Relaxed structures: C2/c LuNbO4(110) on P63mc AlN(10-10)

2 cells of LuNbO4(110) on 4 of AlN(10-10), with [001] along [0001]; the film is strained by +4.8% and −1.3% in the plane and −1.0% along its normal. The learned potential PET-MAD placed the film on the substrate, for up to three pairs of terminations. DFT then relaxed up to 6 Å on each side of the interface, with the rest of the substrate held and the rest of the film rigid, and the same atoms of each slab alone.

The interface (56 Al, 16 Lu, 56 N, 16 Nb and 64 O atoms), relaxed in r2SCAN+rVV10:
208
Lattice="0 4.9718 0 -12.4063 0 0 0 0 50.4" pbc="T T F"
N -9.306 3.088 7.167
N -6.205 3.088 7.167
N -3.103 3.088 7.167
N -0.002 3.088 7.167
Al -9.308 4.838 7.364
Al -6.206 4.838 7.364
Al -3.104 4.838 7.364
Al -0.003 4.838 7.364
Al -10.856 2.504 7.934
Al -7.755 2.504 7.934
Al -4.653 2.504 7.934
Al -1.552 2.504 7.934
N -10.858 0.605 7.997
N -7.757 0.605 7.997
N -4.655 0.605 7.997
N -1.553 0.605 7.997
N -10.857 3.065 9.807
N -7.755 3.065 9.807
N -4.654 3.065 9.807
N -1.552 3.065 9.807
Al -10.857 4.949 9.843
Al -7.755 4.949 9.843
Al -4.654 4.949 9.843
Al -1.552 4.949 9.843
N -9.306 0.586 10.693
N -6.205 0.586 10.693
N -3.103 0.586 10.693
N -0.002 0.586 10.693
Al -9.306 2.49 10.689
Al -6.204 2.49 10.689
Al -3.103 2.49 10.689
Al -0.001 2.49 10.689
N -9.305 3.066 12.488
N -6.203 3.066 12.488
N -3.102 3.066 12.488
N 0 3.066 12.488
Al -9.305 4.963 12.488
Al -6.203 4.963 12.488
Al -3.102 4.963 12.488
Al 0 4.963 12.488
N -10.856 0.58 13.383
N -7.754 0.58 13.383
N -4.652 0.58 13.383
N -1.551 0.58 13.383
Al -10.856 2.478 13.383
Al -7.754 2.478 13.383
Al -4.652 2.478 13.383
Al -1.551 2.478 13.383
N -10.856 3.066 15.174
N -7.754 3.066 15.174
N -4.652 3.066 15.174
N -1.551 3.066 15.174
Al -10.856 4.963 15.174
Al -7.754 4.963 15.174
Al -4.652 4.963 15.174
Al -1.551 4.963 15.174
N -9.305 0.58 16.069
N -6.203 0.58 16.069
N -3.102 0.58 16.069
N 0 0.58 16.069
Al -9.305 2.478 16.069
Al -6.203 2.478 16.069
Al -3.102 2.478 16.069
Al 0 2.478 16.069
N -9.305 3.066 17.86
N -6.203 3.066 17.86
N -3.102 3.066 17.86
N 0 3.066 17.86
Al -9.305 4.963 17.86
Al -6.203 4.963 17.86
Al -3.102 4.963 17.86
Al 0 4.963 17.86
N -10.856 0.58 18.755
N -7.754 0.58 18.755
N -4.652 0.58 18.755
N -1.551 0.58 18.755
Al -10.856 2.478 18.755
Al -7.754 2.478 18.755
Al -4.652 2.478 18.755
Al -1.551 2.478 18.755
Al -7.774 0.006 20.531
Al -4.633 0.002 20.54
N -7.753 3.085 20.532
N -4.636 3.08 20.531
N -10.867 3.065 20.565
N -1.542 3.059 20.58
Al -10.848 4.97 20.57
Al -1.568 4.962 20.555
N -6.206 0.623 21.334
Al -9.289 2.477 21.426
Al -6.193 2.507 21.407
Al -3.119 2.467 21.447
N -9.299 0.585 21.46
N -3.094 0.57 21.486
N -0.026 0.576 21.453
Al -12.395 2.474 21.483
Al -6.216 0.079 23.093
N -9.28 3.086 23.194
N -3.13 3.053 23.242
N -6.162 3.166 23.182
Al -0.019 4.966 23.232
Al -9.271 0.01 23.327
Al -3.159 4.945 23.335
N -12.375 3.029 23.406
N -4.75 0.63 24.039
Al -1.611 2.361 24.039
Al -7.711 2.594 24.015
N -10.898 0.467 24.084
N -7.655 0.755 24.086
Al -10.697 2.268 24.087
Al -4.676 2.481 24.129
N -1.572 0.496 24.288
O -7.72 3.589 25.609
O -10.37 2.698 25.838
O -1.773 2.75 25.752
Lu -6.139 0.526 25.91
Lu -12.196 3.929 25.936
O -4.888 2.574 25.997
O -3.83 0.03 26.51
Nb -2.326 1.062 26.606
O -10.676 0.07 26.899
Nb -8.83 3.065 27.003
O -7.651 1.601 27.198
O -0.986 0.01 27.407
O -0.013 2.514 27.642
O -6.104 4.447 27.784
Nb -4.624 3.345 27.856
Nb -11.343 1.076 28.247
O -2.762 1.992 28.207
O -8.708 4.166 28.509
O -9.73 1.904 28.785
O -5.348 2.026 28.972
O -3.435 4.273 29.018
Lu -7.372 0.804 29.192
Lu -1.292 3.475 29.189
O -11.702 4.627 29.414
O -12.041 2.198 30.228
Lu -3.838 0.978 30.321
Lu -10 3.492 30.341
O -5.807 4.762 30.379
O -7.756 2.397 30.733
O -1.61 4.938 30.8
O -2.241 2.423 31.045
O -8.444 4.909 31.045
Nb -0.235 1.022 31.566
Nb -6.439 3.508 31.566
O -5.057 2.303 31.866
O -11.26 4.788 31.866
O -10.013 2.322 32.246
O -3.81 4.808 32.246
Nb -8.628 1.116 32.545
Nb -2.425 3.602 32.545
O -0.424 2.206 33.06
O -6.627 4.692 33.06
O -7.291 2.214 33.37
O -1.088 4.7 33.37
Lu -5.053 1.154 33.771
O -3.074 2.399 33.796
Lu -11.256 3.64 33.771
O -9.277 4.885 33.796
O -3.462 0.021 34.909
Lu -1.48 1.26 34.934
O -9.665 2.506 34.909
Lu -7.683 3.746 34.934
O -11.65 0.205 35.336
O -5.447 2.691 35.336
O -6.114 0.215 35.639
O -12.317 2.701 35.639
Nb -10.311 1.3 36.16
Nb -4.108 3.786 36.16
O -8.93 0.095 36.46
O -2.726 2.581 36.46
O -1.479 0.114 36.839
O -7.683 2.6 36.839
Nb -6.297 1.395 37.138
Nb -0.094 3.881 37.138
O -10.5 2.485 37.653
O -4.297 4.97 37.653
O -11.164 0.006 37.963
O -4.961 2.492 37.963
O -6.923 0.151 38.338
O -0.719 2.637 38.338
Lu -2.71 1.46 38.39
Lu -8.913 3.946 38.39
Lu -11.497 1.541 39.53
Lu -5.293 4.027 39.53
O -1.133 0.337 39.564
O -7.336 2.823 39.564
O -9.345 0.546 39.918
O -3.142 3.032 39.918
O -3.752 0.518 40.389
O -9.955 3.004 40.389
Nb -8.059 1.655 40.815
Nb -1.856 4.14 40.815
O -6.568 0.468 40.917
O -0.365 2.954 40.917
O -11.445 0.552 41.608
O -5.242 3.038 41.608
Nb -3.925 1.681 41.93
Nb -10.128 4.166 41.93
O -1.892 0.302 42.308
O -8.095 2.788 42.308
O -8.689 0.253 42.569
O -2.486 2.739 42.569
Lu -0.41 1.873 42.654
Lu -6.613 4.359 42.654
O -4.89 0.73 43.174
O -11.093 3.216 43.174

The strained slab of C2/c LuNbO4(110) alone (16 Lu, 16 Nb and 64 O atoms), relaxed in r2SCAN+rVV10:
96
Lattice="0 4.9718 0 -12.4063 0 0 0 0 30.72" pbc="T T F"
O -1.692 1.732 6.647
O -7.802 4.168 6.602
Lu -6.083 0.489 7.118
Lu -12.361 3.114 7.131
O -10.235 2.392 7.234
O -4.073 4.583 7.231
O -11.105 4.856 7.382
O -4.579 2.034 7.509
Nb -2.658 0.765 7.863
Nb -8.69 3.198 7.891
O -7.422 1.799 8.159
O -1.357 4.36 8.184
O -6.216 4.378 8.842
O -12.387 2.051 8.864
Nb -10.933 0.816 8.963
Nb -4.676 3.231 8.973
O -9.022 4.428 9.333
O -2.786 1.895 9.426
O -9.557 1.91 9.812
O -3.425 4.349 9.876
Lu -7.445 0.858 10.228
O -5.426 2.054 10.205
Lu -1.253 3.366 10.231
O -11.621 4.575 10.189
Lu -10.035 3.437 11.349
Lu -3.837 0.956 11.373
O -12.01 2.263 11.396
O -5.821 4.744 11.393
O -7.786 2.412 11.762
O -1.586 4.902 11.769
O -2.245 2.412 12.071
O -8.449 4.898 12.071
Nb -0.239 1.011 12.591
Nb -6.443 3.497 12.591
O -5.061 2.292 12.891
O -11.264 4.777 12.891
O -10.017 2.311 13.271
O -3.814 4.797 13.271
Nb -8.632 1.105 13.57
Nb -2.429 3.591 13.57
O -0.428 2.195 14.085
O -6.631 4.681 14.085
O -7.295 2.203 14.395
O -1.092 4.689 14.395
Lu -5.057 1.143 14.796
O -3.078 2.388 14.821
Lu -11.26 3.629 14.796
O -9.281 4.874 14.821
O -3.466 0.01 15.934
O -9.669 2.496 15.934
Lu -1.484 1.249 15.959
Lu -7.687 3.735 15.959
O -11.654 0.194 16.361
O -5.451 2.68 16.361
O -6.118 0.204 16.664
O -12.321 2.69 16.664
Nb -10.315 1.289 17.185
Nb -4.112 3.775 17.185
O -8.934 0.084 17.485
O -2.73 2.57 17.485
O -1.483 0.103 17.864
O -7.687 2.589 17.864
Nb -6.301 1.384 18.163
Nb -0.098 3.87 18.163
O -10.504 2.474 18.678
O -4.301 4.959 18.678
O -4.965 2.481 18.988
O -11.168 4.967 18.988
O -6.927 0.14 19.364
Lu -2.714 1.449 19.415
O -0.723 2.626 19.364
Lu -8.917 3.935 19.415
O -1.137 0.326 20.589
Lu -11.501 1.53 20.555
O -7.34 2.812 20.589
Lu -5.297 4.016 20.555
O -9.349 0.535 20.943
O -3.146 3.021 20.943
O -3.756 0.507 21.414
O -9.959 2.993 21.414
Nb -8.063 1.643 21.84
Nb -1.86 4.129 21.84
O -6.572 0.457 21.942
O -0.369 2.942 21.942
O -11.449 0.541 22.633
O -5.246 3.027 22.633
Nb -3.929 1.669 22.955
Nb -10.132 4.155 22.955
O -1.896 0.291 23.333
O -8.099 2.777 23.333
O -8.693 0.242 23.594
O -2.49 2.728 23.594
Lu -0.414 1.863 23.679
Lu -6.617 4.348 23.679
O -4.894 0.719 24.199
O -11.097 3.205 24.199
